Relaxed point defects in Hf3ZrN (Cm)

Each is one defect in a periodic cell, named by the atoms that it adds and removes. Nearby atoms may have rearranged, and its site needn't be the most stable one. Unless it was free, the lattice is the bulk crystal's, which may come from another functional.

One interstitial Cl atom (ClHf48N16Zr16), relaxed in r2SCAN with the lattice free:
81
Lattice="-10.3934 -6.4359 0.0084 10.3956 -6.4396 0.0075 10.3676 25.7352 11.3208" pbc="T T T"
Zr -0.106 -9.672 0.014
Hf -5.213 -3.223 0.019
Hf 5.175 -3.23 0.036
Zr -0.229 -3.127 0.013
Hf -0.016 0.003 0.021
Hf -0.11 -6.548 0.086
Hf -2.645 -8.1 1.01
Hf 2.565 -8.031 1.022
Hf -7.838 -4.862 1.001
Hf -2.646 -4.798 1.011
Hf 7.758 -4.8 0.994
Hf -2.672 -1.613 1.038
Hf 2.563 -1.568 0.99
Hf 2.635 -4.89 1.085
N 3.914 -6.463 1.945
N 1.185 -6.436 1.874
N -4.024 -3.229 1.874
N -1.321 -3.209 1.938
N 6.378 -3.232 1.872
N 9.092 -3.24 1.919
N 1.182 -0.004 1.871
N 3.894 -0.008 1.897
Hf 5.172 -4.852 2.746
Hf -0.062 -4.824 2.743
Hf -5.258 -1.625 2.738
Hf -0.057 -1.607 2.736
Hf 5.137 -1.619 2.719
Hf 10.343 -1.637 2.736
Hf -0.056 1.6 2.726
Hf 5.135 1.593 2.713
Hf 2.522 -0.009 3.691
Hf -2.679 3.213 3.688
Hf 7.708 3.208 3.697
Hf 2.518 6.423 3.709
Zr 2.553 -3.228 3.871
Zr -2.659 -0.013 3.871
Zr 7.754 -0.006 3.857
Zr 2.542 3.206 3.87
Zr 5.134 -0.007 5.649
Zr -0.08 3.216 5.644
Hf 5.203 3.213 5.695
Zr 10.315 3.202 5.66
Hf 0.015 6.433 5.679
Zr 5.124 6.429 5.659
Hf 10.399 6.42 5.664
Hf 5.208 9.647 5.661
Hf 12.959 7.99 6.634
Hf 7.731 8.085 6.624
Hf 7.743 11.232 6.638
Hf 2.557 11.275 6.622
Hf 7.763 4.789 6.665
Hf 2.566 4.869 6.656
Hf 2.553 8.015 6.655
Hf -2.637 8.073 6.659
N 3.915 6.45 7.538
N -1.284 9.645 7.548
N 6.39 9.646 7.541
N 9.085 9.667 7.507
N 3.93 12.851 7.497
N 11.589 12.87 7.548
N 6.404 16.09 7.55
N 1.203 12.867 7.55
Hf 10.26 8.029 8.291
Hf 5.139 8.047 8.383
Hf -0.058 11.247 8.37
Hf 5.158 11.25 8.36
Hf 10.33 11.259 8.355
Hf 15.568 11.292 8.366
Hf 5.155 14.469 8.36
Hf 10.336 14.476 8.376
Hf 7.751 9.661 9.341
Hf 2.646 12.806 9.281
Hf 12.955 12.886 9.338
Hf 7.76 16.091 9.352
Zr 7.787 12.856 9.548
Zr 12.982 16.079 9.524
Zr 2.749 16.194 9.451
Zr 7.774 19.315 9.517
Cl 11.626 20.94 10.346
Zr 5.063 19.285 11.306
Zr 15.463 19.276 11.322
